Relaxed structures from a DFT study of interstitial H near the interface of amorphous Al2O3 on amorphous InGa3Zn2O8

They can include metastable forms and reference structures, such as a clean host or a free molecule. Learned potentials proposed many of the starting structures, and made any amorphous part.

A periodic cell (Al52Ga30HIn10O158Zn20, charge +1), relaxed in r2SCAN:
271
Lattice="11 0 0 0 11 0 0 0 25.3497" pbc="T T T"
O 7.864 9.366 0.209
Ga 8.33 3.923 0.28
O 0.289 9.907 0.287
In 2.513 3.895 0.439
O 5.583 7.187 0.639
Zn 7.523 0.304 0.654
Zn 3.605 0.674 0.701
Ga 9.586 9.092 0.929
Ga 5.534 5.236 0.958
Ga 3.458 7.35 0.983
O 3.681 5.471 1.136
O 8.953 5.496 1.109
O 5.813 3.2 1.201
O 1.535 7.732 1.177
In 0.001 6.201 1.262
O 8.991 2.846 1.63
O 3.004 2.29 1.685
Zn 10.935 2.872 1.719
O 3.298 10.085 1.725
O 0.363 0.993 1.778
Zn 1.444 9.693 1.912
O 8.99 10.551 2.125
O 6.278 0.349 2.168
O 0.801 4.468 2.323
O 9.877 7.794 2.329
Ga 6.048 2.091 2.616
O 6.01 5.522 2.783
Zn 8.305 6.393 2.757
O 3.953 7.809 2.767
O 7.261 7.999 3.059
Ga 10.285 0.37 3.17
Zn 8.712 3.649 3.326
Ga 5.635 7.293 3.358
Ga 3.864 9.854 3.448
Ga 2.833 2.006 3.468
In 7.299 10.014 3.453
O 0.385 9.828 3.611
O 7.283 2.432 3.947
O 4.659 2.537 3.863
Zn 4.793 4.574 3.906
O 0.958 6.719 3.852
Ga 10.714 8.067 3.973
O 2.875 0.333 4.129
Ga 1.282 4.812 4.078
O 10.009 1.867 4.28
O 8.718 5.245 4.304
Zn 2.805 7.132 4.3
O 5.436 9.746 4.388
O 1.762 2.947 4.583
O 3.121 5.214 4.667
O 8.68 10.671 4.921
O 2.972 8.899 5.035
Zn 1.621 10.329 5.139
Ga 8.317 1.51 5.224
O 5.187 7.211 5.176
Ga 5.496 2.44 5.566
O 5.913 4.252 5.617
O 10.067 7.999 5.662
O 0.534 4.709 5.823
Zn 10.705 2.921 5.873
Ga 4.639 8.844 5.979
O 6.661 1.133 6.12
In 7.817 4.995 6.224
Zn 4.812 5.844 6.418
O 8.76 2.866 6.499
In 2.449 3.86 6.534
Zn 10.771 6.321 6.631
O 4.049 2.421 6.734
In 9.13 9.563 6.7
O 0.599 10.288 6.721
O 4.554 10.438 7
O 7.102 9.145 7.221
Ga 6.335 10.801 7.403
O 0.957 2.474 7.451
O 9.203 5.732 7.502
O 1.339 7.044 7.544
O 3.649 5.079 7.75
O 6.327 5.991 7.652
Zn 1.516 0.616 7.757
O 4.241 8.035 7.785
Ga 0.87 8.747 7.813
O 8.835 0.252 8.067
Ga 4.438 1.903 8.448
In 8.043 2.221 8.482
O 10.123 8.899 8.521
O 6.126 1.163 8.707
Zn 2.932 6.707 8.716
Ga 3.879 9.769 8.675
In 6.201 7.799 8.791
O 3.141 0.717 8.899
Ga 5.463 4.81 8.957
O 2.064 9.466 8.966
O 7.142 3.992 9.112
Ga 0.374 2.74 9.231
Zn 8.803 5.143 9.281
O 9.652 3.218 9.534
O 5.505 9.691 9.64
O 0.253 0.858 9.694
O 4.503 3.272 9.668
O 1.634 3.948 9.832
Ga 9.598 10.903 9.766
O 4.882 6.282 9.959
O 7.821 7.25 9.982
Ga 9.532 7.898 9.954
O 10.178 6.246 10.338
Zn 1.89 10.998 10.36
Zn 6.308 0.247 10.562
O 8.224 0.985 10.563
O 2.304 6.909 10.746
Ga 3.09 3.319 10.834
O 9.788 9.468 11.021
In 0.83 5.42 11.202
O 2.999 9.827 11.379
O 2.428 1.735 11.538
In 9.138 2.588 11.658
Ga 4.302 6.396 11.736
Zn 7.74 6.296 11.751
O 10.958 3.577 11.999
Ga 2.235 8.328 12.012
O 5.347 1.053 12.057
O 3.508 4.649 12.057
O 8.185 4.461 12.151
O 5.989 6.909 12.402
Zn 3.668 0.261 12.483
O 10.293 1.075 12.842
Ga 1.079 1.509 12.853
Ga 9.83 9.088 12.871
O 8.425 7.866 12.98
O 0.619 8.325 13.02
O 3.475 7.45 13.106
O 0.718 5.64 13.333
Ga 6.179 1.851 13.452
Ga 6.657 8.215 13.549
O 2.027 0.079 13.582
O 8.027 2.102 13.639
O 5.982 3.665 13.719
Al 0.078 4.065 13.72
Al 7.817 4.083 13.838
Zn 4.112 4.161 13.781
O 6.29 9.979 13.892
O 1.296 2.841 14.062
Al 0.756 7.067 14.31
H 4.262 9.687 14.481
O 9.684 10.017 14.46
Ga 9.425 0.937 14.598
O 9.543 4.047 14.601
O 7.498 5.596 14.804
Al 3.79 7.487 14.996
O 3.487 9.328 14.951
O 5.478 1.347 15.149
O 4.204 5.689 15.098
O 5.774 7.578 15.152
Al 2.112 10.502 15.24
O 10.355 7.271 15.323
O 2.104 6.835 15.382
Al 6.399 10.823 15.425
O 3.293 3.43 15.51
Al 5.894 5.75 15.657
Al 8.806 6.467 15.716
Al 1.461 2.534 15.831
O 8.025 0.349 15.925
O 10.547 1.901 15.89
Al 2.545 5.114 15.89
Al 9.984 8.981 15.951
O 0.746 9.619 16.006
O 2.328 1.02 16.057
O 0.846 4.288 16.067
O 8.308 8.187 16.107
Al 4.788 2.696 16.186
Al 9.861 3.566 16.391
O 5.85 4.098 16.509
O 5.719 9.747 16.627
Al 6.659 8.185 16.744
O 9.03 5.175 16.945
O 8.157 2.85 16.958
O 4.032 7.676 17.077
O 6.718 6.349 17.212
Al 7.373 4.386 17.383
Al 8.024 1.19 17.498
O 2.907 10.214 17.498
O 2.683 5.254 17.636
Al 4.335 9.308 17.622
O 4.39 1.939 17.689
Al 1.183 9.616 17.749
O 1.61 2.549 17.811
Al 2.745 1.049 17.909
O 10.259 9.12 18.074
O 10.387 3.475 18.222
Al 2.856 6.916 18.152
Al 1.229 4.332 18.27
O 1.468 7.979 18.29
O 6.621 0.57 18.38
O 9.461 0.83 18.461
Al 0.007 1.811 18.547
O 6.903 8.496 18.504
O 0.97 0.195 18.58
O 0.201 5.76 18.552
Al 9.559 5.062 18.946
Al 7.322 6.786 18.956
Al 10.813 7.442 18.977
O 7.591 4.748 19.106
O 9.065 6.862 19.109
Al 5.232 1.517 19.225
Al 9.595 10.283 19.331
O 4.688 9.339 19.409
Al 6.507 9.97 19.549
O 3.439 0.906 19.659
O 3.533 6.783 19.767
O 1.919 4.267 20.06
O 6.035 6.389 20.121
O 6.088 2.81 20.191
O 8.127 10.198 20.247
O 0.548 1.887 20.261
Al 1.106 0.151 20.471
Al 6.23 4.62 20.538
O 5.685 0.356 20.617
Al 4.955 7.771 20.56
O 2.211 9.736 20.587
O 9.897 4.722 20.67
O 0.261 7.475 20.701
Al 3.882 10.483 20.708
Al 3.021 5.463 20.812
O 10.578 10.289 20.764
Al 1.386 3.035 21.233
O 6.334 8.785 21.223
O 4.447 4.546 21.354
Al 1.808 8.161 21.527
Al 6.689 1.673 21.569
Al 0.156 5.811 21.561
O 3.73 8.265 21.827
O 1.924 6.269 21.939
Al 7.708 9.644 21.888
O 8.367 2.362 21.96
O 7.281 4.865 22.029
Al 8.959 4.218 22.098
O 1.096 0.407 22.274
O 2.759 2.45 22.25
O 0.511 3.988 22.404
O 3.969 10.94 22.515
Al 10.714 10.204 22.592
Al 4.217 3.367 22.661
O 9.171 9.075 22.726
O 7.083 0.125 22.756
O 9.872 5.975 22.822
O 5.704 2.434 22.862
O 0.899 8.837 23.034
Al 2.548 0.841 23.064
O 5.091 6.408 23.287
Al 6.65 5.764 23.422
Al 4.282 7.91 23.448
Al 9.339 7.472 23.545
Al 5.444 10.824 23.525
Al 8.784 1.749 23.582
O 10.073 0.555 23.912
O 9.338 3.605 23.934
O 7.646 7.133 23.974
O 5.511 9.122 24.027
Al 0.11 3.99 24.083
O 4.106 3.484 24.426
O 2.972 8.031 24.61
O 2.164 0.571 24.722
Al 5.757 2.584 24.771
O 6.703 4.609 24.819
Al 1.136 8.405 24.781
O 5.194 0.844 24.937
O 7.584 1.946 24.882
O 0.972 5.197 25.001
O 10.343 7.717 24.987
Al 6.661 8.201 25.033
O 0.591 2.627 25.108
Al 0.465 0.765 25.268

A periodic cell (Al52Ga30HIn10O158Zn20, charge -1), relaxed in r2SCAN:
271
Lattice="11 0 0 0 11 0 0 0 25.3497" pbc="T T T"
Ga 8.366 3.884 0.236
O 7.863 9.351 0.243
O 0.284 9.883 0.286
In 2.511 3.88 0.436
Zn 7.563 0.31 0.716
Zn 3.605 0.664 0.689
O 5.628 7.172 0.78
Ga 9.585 9.068 0.938
Ga 5.54 5.212 0.972
Ga 3.416 7.316 1.021
O 5.775 3.169 1.214
O 3.68 5.448 1.165
O 8.942 5.442 1.177
O 1.5 7.705 1.211
In 10.974 6.165 1.262
O 8.982 2.801 1.616
O 2.982 2.274 1.688
Zn 10.929 2.843 1.704
O 3.29 10.085 1.73
O 0.354 0.959 1.771
Zn 1.436 9.704 1.907
O 8.986 10.536 2.137
O 6.273 0.334 2.184
O 0.778 4.442 2.34
O 9.865 7.777 2.343
Ga 6.04 2.078 2.629
O 6.004 5.477 2.813
Zn 8.302 6.381 2.79
O 3.916 7.797 2.788
O 7.261 7.973 3.129
Ga 10.281 0.356 3.18
Zn 8.705 3.655 3.285
Ga 5.617 7.264 3.312
Ga 2.824 1.996 3.471
Ga 3.845 9.835 3.453
In 7.288 9.994 3.472
O 0.384 9.815 3.614
O 7.291 2.434 3.937
O 4.651 2.514 3.88
Zn 4.781 4.552 3.933
O 0.961 6.7 3.883
Ga 10.723 8.052 3.969
O 2.864 0.323 4.13
Ga 1.27 4.791 4.091
O 10.015 1.854 4.287
O 8.724 5.216 4.321
Zn 2.806 7.114 4.355
O 5.42 9.74 4.384
O 1.757 2.929 4.595
O 3.109 5.187 4.689
O 8.688 10.668 4.904
O 2.961 8.899 5.049
Zn 1.614 10.331 5.147
Ga 8.311 1.506 5.216
O 5.148 7.194 5.151
Ga 5.481 2.417 5.588
O 5.908 4.228 5.638
O 10.044 7.979 5.645
O 0.524 4.688 5.835
Zn 10.709 2.893 5.881
Ga 4.644 8.835 5.978
O 6.652 1.1 6.091
In 7.816 4.964 6.231
Zn 4.808 5.844 6.42
O 8.756 2.848 6.504
In 2.441 3.854 6.561
Zn 10.759 6.314 6.619
In 9.126 9.548 6.68
O 0.573 10.286 6.709
O 4.047 2.425 6.761
O 4.558 10.433 6.984
O 7.092 9.126 7.167
Ga 6.337 10.785 7.412
O 0.962 2.46 7.452
O 9.2 5.72 7.5
O 1.347 7.053 7.477
O 6.324 5.989 7.648
Zn 1.506 0.59 7.788
O 3.645 5.092 7.758
O 4.233 8.032 7.785
Ga 0.873 8.743 7.798
O 8.826 0.227 8.031
Ga 4.459 1.91 8.478
In 8.057 2.207 8.496
O 10.126 8.884 8.501
O 6.147 1.171 8.689
Zn 2.905 6.716 8.725
Ga 3.882 9.783 8.668
In 6.206 7.795 8.777
O 3.17 0.711 8.89
O 2.056 9.507 8.931
Ga 5.463 4.819 8.963
O 7.142 3.991 9.097
Ga 0.388 2.745 9.241
Zn 8.805 5.125 9.283
O 9.661 3.214 9.528
O 0.269 0.846 9.638
O 5.552 9.7 9.563
O 4.508 3.29 9.683
Ga 9.629 10.884 9.719
O 1.633 3.996 9.777
Ga 9.543 7.898 9.95
O 4.88 6.29 9.975
O 7.824 7.284 9.966
O 10.139 6.228 10.341
Zn 1.922 0.037 10.382
O 8.272 0.973 10.507
Zn 6.377 0.189 10.563
O 2.137 7.01 10.617
Ga 3.074 3.371 10.828
O 9.834 9.473 10.993
In 0.835 5.445 11.182
O 2.345 1.778 11.428
O 3.061 9.882 11.368
In 9.129 2.562 11.672
Zn 7.864 6.303 11.75
Ga 4.449 6.35 11.793
Ga 2.255 8.363 11.919
O 5.45 0.975 12.002
O 0.014 3.533 11.969
O 3.44 4.736 12.025
O 8.279 4.469 12.139
O 6.104 6.907 12.392
Zn 3.685 0.379 12.534
O 10.293 1.115 12.838
Ga 1.072 1.616 12.816
O 8.534 7.837 12.944
Ga 9.88 9.113 12.851
O 3.52 7.486 12.979
O 0.673 8.358 13.015
H 3.967 2.246 13.346
O 0.598 5.675 13.289
Ga 6.054 1.982 13.403
O 1.942 0.115 13.492
Ga 6.766 8.23 13.539
O 7.989 2.123 13.603
O 6.041 3.81 13.69
Zn 4.001 3.877 13.713
Al 0.058 4.072 13.681
Al 7.854 4.093 13.825
O 6.623 10.011 13.786
O 1.304 2.9 14.094
Al 0.72 7.08 14.293
O 9.726 10.042 14.424
Ga 9.436 0.973 14.585
O 9.566 4.011 14.602
O 7.558 5.628 14.78
Al 3.764 7.476 14.808
O 4.197 5.654 14.967
O 5.764 7.579 15.066
O 3.356 9.296 15.077
Al 2.007 10.492 15.114
O 5.598 1.39 15.167
O 2.11 6.795 15.281
O 10.349 7.307 15.347
Al 6.526 10.857 15.295
Al 5.891 5.72 15.531
O 3.266 3.427 15.653
Al 8.789 6.514 15.76
O 8.12 0.356 15.93
O 10.572 1.902 15.905
Al 1.514 2.531 15.869
Al 2.601 5.134 15.899
Al 9.956 9.026 15.939
O 0.694 9.675 16.041
O 2.323 0.948 16.053
O 8.272 8.235 16.083
Al 4.811 2.688 16.193
O 0.865 4.29 16.175
Al 9.904 3.578 16.402
O 5.857 4.112 16.478
O 5.767 9.81 16.481
Al 6.577 8.193 16.71
Al 4.095 9.387 16.695
O 9.059 5.187 16.941
O 8.17 2.877 16.957
O 4.132 7.678 17.019
O 6.747 6.356 17.144
Al 7.379 4.426 17.349
Al 8.062 1.218 17.48
O 2.713 5.343 17.646
O 4.396 1.927 17.691
O 2.968 10.197 17.67
O 1.629 2.52 17.836
Al 1.205 9.63 17.767
Al 2.768 1.021 17.936
O 10.264 9.119 18.116
O 10.386 3.461 18.242
Al 1.255 4.357 18.22
Al 2.968 7.011 18.163
O 1.488 7.969 18.239
O 6.633 0.614 18.337
O 6.904 8.534 18.439
O 9.444 0.817 18.518
O 0.976 0.191 18.619
Al 0.015 1.806 18.573
O 0.202 5.745 18.597
Al 7.326 6.836 18.905
Al 9.552 5.059 18.956
Al 10.835 7.445 18.953
O 7.589 4.783 19.08
O 9.071 6.873 19.087
Al 5.23 1.552 19.229
Al 6.474 10.063 19.359
Al 9.543 10.241 19.36
O 3.493 0.929 19.701
O 4.839 9.355 19.705
O 3.548 6.831 19.804
O 1.952 4.251 20.041
O 6.05 2.921 20.139
O 6.052 6.449 20.089
O 8.041 10.027 20.234
O 0.549 1.877 20.293
Al 1.071 0.135 20.5
Al 6.24 4.71 20.516
O 5.83 0.473 20.642
O 2.197 9.73 20.617
O 9.858 4.708 20.687
O 0.27 7.503 20.681
Al 5 7.826 20.672
Al 3.868 10.467 20.699
Al 3.013 5.485 20.79
O 10.517 10.315 20.8
Al 1.396 3.048 21.227
O 4.448 4.612 21.391
Al 6.655 1.839 21.487
Al 0.125 5.829 21.525
Al 1.822 8.133 21.542
O 6.334 8.534 21.698
O 1.885 6.236 21.923
O 3.679 8.188 21.922
Al 7.69 9.541 21.907
O 8.335 2.335 21.994
O 7.268 4.877 22.041
Al 8.959 4.212 22.158
O 1.101 0.369 22.305
O 2.766 2.447 22.256
O 0.495 3.971 22.401
O 4.011 10.926 22.505
Al 10.714 10.154 22.61
Al 4.206 3.4 22.665
O 9.183 9.04 22.742
O 9.873 6.03 22.779
O 7.197 0.067 22.884
O 5.705 2.469 22.855
Al 2.571 0.824 23.056
O 0.9 8.799 23.055
Al 8.518 1.328 23.471
Al 6.652 5.754 23.461
O 5.075 6.368 23.499
Al 4.292 7.894 23.514
Al 5.466 10.78 23.548
Al 9.323 7.458 23.568
O 10.026 0.462 23.897
O 9.323 3.776 23.957
Al 0.09 3.964 24.077
O 7.658 7.088 24.075
O 5.444 9.13 24.199
O 4.095 3.479 24.432
O 2.16 0.56 24.716
O 2.955 7.997 24.663
Al 5.757 2.593 24.773
O 6.693 4.558 24.842
Al 1.127 8.369 24.798
O 5.176 0.86 24.912
O 7.586 1.907 24.877
O 0.97 5.159 25.014
O 10.336 7.686 25.012
O 0.554 2.591 25.098
Al 6.65 8.174 25.096
Al 0.444 0.742 25.24

A periodic cell (Al52Ga30HIn10O158Zn20, charge -1), relaxed in r2SCAN:
271
Lattice="11 0 0 0 11 0 0 0 25.3497" pbc="T T T"
Ga 8.378 3.926 0.244
O 7.888 9.402 0.247
O 0.305 9.941 0.305
In 2.522 3.921 0.439
Zn 7.589 0.351 0.725
Zn 3.625 0.688 0.675
O 5.636 7.218 0.771
Ga 9.608 9.115 0.945
Ga 5.553 5.244 0.96
Ga 3.454 7.362 0.996
O 5.811 3.196 1.21
O 3.7 5.49 1.152
O 8.983 5.472 1.175
O 1.537 7.757 1.199
In 0.012 6.218 1.26
O 8.987 2.823 1.613
O 3.02 2.3 1.662
Zn 10.926 2.889 1.696
O 3.324 10.108 1.712
O 0.392 1.017 1.777
Zn 1.472 9.726 1.912
O 6.298 0.337 2.19
O 9.012 10.576 2.158
O 0.826 4.468 2.291
O 9.884 7.816 2.33
Ga 6.056 2.085 2.612
O 6.031 5.496 2.79
Zn 8.337 6.4 2.792
O 3.945 7.825 2.771
O 7.289 7.995 3.096
Ga 10.326 0.394 3.172
Zn 8.706 3.654 3.289
Ga 5.646 7.283 3.282
Ga 2.844 2.004 3.438
Ga 3.886 9.849 3.432
In 7.332 10.006 3.495
O 0.411 9.845 3.603
O 4.667 2.528 3.85
O 0.967 6.719 3.814
O 7.298 2.426 3.938
Zn 4.807 4.567 3.908
Ga 1.283 4.81 4.047
Ga 10.733 8.082 3.961
O 2.901 0.334 4.112
O 10.022 1.874 4.279
O 8.727 5.215 4.315
Zn 2.807 7.121 4.304
O 5.451 9.739 4.382
O 1.772 2.946 4.54
O 3.125 5.202 4.65
O 2.978 8.894 5.012
O 8.71 10.664 4.964
O 5.19 7.181 5.119
Zn 1.653 10.339 5.127
Ga 8.328 1.497 5.21
Ga 5.497 2.412 5.553
O 5.918 4.219 5.613
O 10.031 7.99 5.61
O 0.527 4.713 5.771
Zn 10.683 2.953 5.871
Ga 4.646 8.799 5.941
O 6.656 1.09 6.076
In 7.824 4.944 6.225
Zn 4.834 5.848 6.4
O 8.759 2.805 6.519
In 2.462 3.864 6.477
Zn 10.764 6.346 6.587
O 4.035 2.388 6.693
O 0.624 10.217 6.691
In 9.202 9.591 6.772
O 4.541 10.386 6.957
O 7.139 9.142 7.219
O 0.988 2.509 7.384
O 1.469 6.971 7.37
Ga 6.308 10.761 7.352
O 9.259 5.62 7.474
O 6.358 5.957 7.623
Zn 1.452 0.601 7.718
O 3.694 5.026 7.722
O 4.275 7.979 7.731
Ga 0.957 8.653 7.745
O 8.973 0.177 8.25
O 10.198 8.532 8.31
Ga 4.41 1.863 8.407
In 8.051 2.111 8.504
O 6.09 1.112 8.647
Ga 3.872 9.72 8.638
Zn 2.946 6.646 8.692
O 3.138 0.643 8.825
In 6.212 7.775 8.755
Ga 5.467 4.76 8.914
O 2.09 9.338 8.971
O 7.141 3.926 9.071
Ga 0.408 2.726 9.167
Zn 8.79 5.082 9.245
O 0.386 0.844 9.459
O 9.684 3.179 9.523
O 4.491 3.224 9.639
O 5.476 9.637 9.624
Ga 9.539 7.79 9.814
O 1.626 3.924 9.861
O 4.876 6.238 9.911
O 7.823 7.144 9.902
Ga 9.691 0.096 10.116
Zn 1.924 0.007 10.326
O 10.159 6.153 10.341
Zn 6.219 0.223 10.543
O 8.05 1.065 10.542
O 2.286 6.823 10.712
Ga 3.104 3.274 10.839
O 9.768 9.341 10.865
In 0.781 5.319 11.244
O 2.981 9.811 11.355
O 2.407 1.717 11.519
In 9.099 2.633 11.605
Zn 7.714 6.269 11.705
Ga 4.285 6.378 11.683
O 10.336 0.804 11.874
Ga 2.196 8.297 11.905
O 5.204 1.026 12.029
O 3.546 4.617 12.044
O 10.961 3.439 12.161
O 8.204 4.469 12.175
O 5.962 6.924 12.342
Zn 3.534 0.228 12.562
Ga 0.878 1.512 12.693
Ga 9.816 8.945 12.68
O 8.407 7.77 12.886
O 0.588 8.228 12.923
O 3.454 7.477 13.021
Ga 6.117 1.86 13.338
O 0.672 5.558 13.318
O 7.975 1.963 13.447
O 1.804 0.023 13.485
Ga 6.669 8.239 13.477
O 6.029 3.666 13.703
Zn 4.146 4.176 13.782
O 6.552 10.044 13.765
Al 0.15 3.988 13.941
Al 7.848 4.095 13.863
O 1.268 2.623 14.108
Al 0.72 7.006 14.248
O 9.591 9.912 14.216
H 10.491 1.419 14.318
Ga 9.152 0.75 14.396
O 9.507 3.874 14.671
O 7.52 5.623 14.794
Al 3.729 7.531 14.842
O 4.217 5.735 15.037
O 5.5 1.385 15.084
O 5.791 7.639 15.082
O 3.326 9.34 15.107
Al 1.955 10.529 15.141
O 10.31 7.271 15.24
O 2.087 6.836 15.287
Al 6.408 10.856 15.297
O 3.326 3.456 15.494
Al 5.898 5.817 15.634
Al 9.942 8.998 15.729
O 0.86 4.344 15.798
Al 8.762 6.517 15.769
O 8.035 0.352 15.89
Al 1.502 2.517 15.913
Al 2.545 5.152 15.871
O 0.59 9.72 16.036
O 2.362 0.963 16.078
O 8.311 8.264 16.104
Al 4.825 2.726 16.164
O 10.786 2.009 16.483
Al 9.894 3.58 16.498
O 5.879 4.152 16.492
O 5.724 9.828 16.513
Al 6.614 8.261 16.732
Al 4.053 9.395 16.741
O 8.18 2.88 17.017
O 9.058 5.212 16.95
O 4.102 7.675 17.002
O 6.77 6.422 17.164
Al 7.397 4.431 17.396
Al 8.075 1.203 17.48
O 2.65 5.348 17.616
O 4.445 1.956 17.659
O 2.935 10.215 17.698
O 1.792 2.694 17.841
Al 1.143 9.678 17.797
Al 2.786 1.069 17.95
Al 2.938 7.016 18.16
O 1.5 8.012 18.231
O 6.637 0.624 18.324
O 10.456 3.615 18.325
O 10.34 9.181 18.303
Al 0.025 1.867 18.365
Al 1.313 4.389 18.447
O 9.426 0.848 18.541
O 6.923 8.586 18.457
O 1.01 0.294 18.58
O 0.264 5.826 18.683
Al 7.354 6.889 18.933
Al 9.6 5.136 19.009
Al 10.861 7.528 19.018
O 7.607 4.843 19.105
O 9.096 6.924 19.098
Al 5.258 1.594 19.219
Al 6.484 10.111 19.394
Al 9.545 10.316 19.423
O 3.535 0.98 19.688
O 4.839 9.406 19.7
O 3.562 6.849 19.792
O 6.065 2.975 20.133
O 2.008 4.317 20.144
O 6.068 6.505 20.101
O 0.579 1.982 20.2
O 8.044 10.059 20.268
Al 1.053 0.254 20.476
Al 6.255 4.764 20.537
O 5.868 0.527 20.637
O 2.17 9.818 20.621
O 9.871 4.793 20.737
O 0.276 7.573 20.747
Al 5.01 7.88 20.664
Al 3.852 10.51 20.69
O 10.512 10.442 20.849
Al 3.051 5.568 20.873
Al 1.401 3.062 21.258
O 4.49 4.674 21.424
Al 6.679 1.891 21.482
Al 0.15 5.887 21.582
Al 1.817 8.224 21.57
O 6.333 8.595 21.703
O 3.684 8.255 21.902
Al 7.705 9.583 21.936
O 8.354 2.387 21.996
O 1.905 6.32 21.978
O 7.288 4.93 22.055
Al 8.971 4.252 22.18
O 1.109 0.508 22.288
O 2.803 2.502 22.266
O 0.515 4.014 22.418
O 4.026 10.972 22.492
Al 10.734 10.253 22.629
Al 4.238 3.447 22.678
O 9.905 6.075 22.841
O 9.207 9.095 22.759
O 7.22 0.115 22.894
O 5.731 2.509 22.855
Al 2.595 0.879 23.053
O 0.933 8.918 23.074
Al 8.537 1.385 23.478
Al 6.667 5.815 23.468
O 5.091 6.434 23.483
Al 4.313 7.963 23.496
Al 5.486 10.834 23.535
Al 9.342 7.518 23.589
O 10.046 0.522 23.914
O 9.337 3.798 23.967
Al 0.103 4.017 24.089
O 7.672 7.15 24.081
O 5.465 9.187 24.198
O 4.127 3.53 24.442
O 2.978 8.056 24.646
O 2.177 0.59 24.706
Al 5.777 2.627 24.776
O 6.713 4.616 24.844
Al 1.154 8.439 24.803
O 5.19 0.902 24.903
O 7.598 1.948 24.882
O 0.996 5.213 25.006
O 10.368 7.749 25.018
O 0.582 2.64 25.101
Al 6.665 8.233 25.105
Al 0.473 0.793 25.252
